Relaxed crystal structures

BaSrInNbO6 (F-43m), relaxed in r2SCAN:
{"group": "F-43m", "cell": {"a": 8.243}, "sites": [["Ba", "4a", 0, 0, 0], ["Sr", "4b", 0.5, 0.5, 0.5], ["In", "4c", 0.25, 0.25, 0.25], ["Nb", "4d", 0.75, 0.75, 0.75], ["O", "24g", 0.5096, 0.25, 0.25]]}

BaSrTi2O6 (R3m), relaxed in r2SCAN:
{"group": "R3m", "cell": {"a": 5.604, "c": 13.778}, "sites": [["Ba", "3a", 0, 0, 0], ["Sr", "3a", 0, 0, 0.5031], ["Ti", "3a", 0, 0, 0.255], ["Ti", "3a", 0, 0, 0.7551], ["O", "9b", 0.4992, 0.5008, 0.9931], ["O", "9b", 0.4983, 0.5017, 0.4941]]}

Ba3Ti3O6(BO3)2 (P-62m), relaxed in r2SCAN:
{"group": "P-62m", "cell": {"a": 8.799, "c": 3.814}, "sites": [["Ba", "3g", 0.5959, 0, 0.5], ["Ti", "3f", 0.2343, 0, 0], ["B", "2c", "1/3", "2/3", 0], ["O", "3g", 0.2637, 0, 0.5], ["O", "3f", 0.8145, 0, 0], ["O", "6j", 0.5045, 0.1859, 0]]}

BaCO3 (R3m), relaxed in r2SCAN:
{"group": "R3m", "cell": {"a": 5.357, "c": 9.042}, "sites": [["Ba", "3a", 0, 0, 0], ["C", "3a", 0, 0, 0.4414], ["O", "9b", 0.1389, 0.8611, 0.4386]]}

BaBNF2 (P321), relaxed in r2SCAN:
{"group": "P321", "cell": {"a": 4.333, "c": 14.586}, "sites": [["Ba", "1b", 0, 0, 0.5], ["Ba", "2d", "1/3", "2/3", 0.7464], ["F", "2d", "1/3", "2/3", 0.5642], ["F", "2c", 0, 0, 0.6827], ["F", "2d", "1/3", "2/3", 0.1977], ["B", "1a", 0, 0, 0], ["B", "2d", "1/3", "2/3", 0.0026], ["N", "3e", 0.3332, 0, 0]]}

Ba4ZrB9N9F12 (C2), relaxed in r2SCAN:
{"group": "C2", "cell": {"a": 7.491, "b": 4.354, "c": 27.932, "beta": 92.93}, "sites": [["Zr", "2a", 0, 0, 0], ["F", "4c", 0.2789, 0.2708, 0.0204], ["F", "4c", 0.9528, 0.3063, 0.0502], ["F", "4c", 0.0975, 0.8264, 0.0695], ["Ba", "4c", 0.2596, 0.3371, 0.1134], ["F", "4c", 0.9325, 0.3371, 0.1496], ["F", "4c", 0.278, 0.3367, 0.2093], ["Ba", "4c", 0.9508, 0.3367, 0.2436], ["F", "4c", 0.6225, 0.3367, 0.2726], ["B", "4c", 0.6428, 0.3331, 0.3762], ["B", "4c", 0.3096, 0.3331, 0.3771], ["B", "4c", 0.9764, 0.3331, 0.3775], ["N", "4c", 0.6429, 0.6663, 0.377], ["N", "4c", 0.3098, 0.6659, 0.3769], ["N", "4c", 0.9761, 0.6657, 0.3769], ["B", "2b", 0, 0.6629, 0.5], ["B", "4c", 0.3333, 0.6629, 0.5], ["N", "2b", 0, 0.9958, 0.5], ["N", "4c", 0.3333, 0.9958, 0.5]]}

Ba4SiB9N9F12 (P3), relaxed in r2SCAN:
{"group": "P3", "cell": {"a": 4.365, "c": 27.379}, "sites": [["Si", "1a", 0, 0, 0], ["F", "3d", 0.3175, 0.0234, 0.0371], ["F", "3d", 0.6825, -0.0234, 0.9629], ["Ba", "1b", "1/3", "2/3", 0.1075], ["Ba", "1c", "2/3", "1/3", 0.8925], ["F", "1a", 0, 0, 0.1426], ["F", "1a", 0, 0, 0.8574], ["F", "1b", "1/3", "2/3", 0.2063], ["F", "1c", "2/3", "1/3", 0.7937], ["Ba", "1a", 0, 0, 0.2397], ["Ba", "1a", 0, 0, 0.7603], ["F", "1c", "2/3", "1/3", 0.2687], ["F", "1b", "1/3", "2/3", 0.7313], ["B", "1a", 0, 0, 0.3752], ["B", "1b", "1/3", "2/3", 0.3747], ["B", "1c", "2/3", "1/3", 0.3738], ["N", "3d", 0.3329, -0.0003, 0.3746], ["B", "3d", 0.3333, 0, 0.5], ["N", "3d", 0.6667, 0, 0.5], ["B", "1a", 0, 0, 0.6248], ["B", "1b", "1/3", "2/3", 0.6262], ["B", "1c", "2/3", "1/3", 0.6253], ["N", "3d", 0.3332, 0.0003, 0.6254]]}
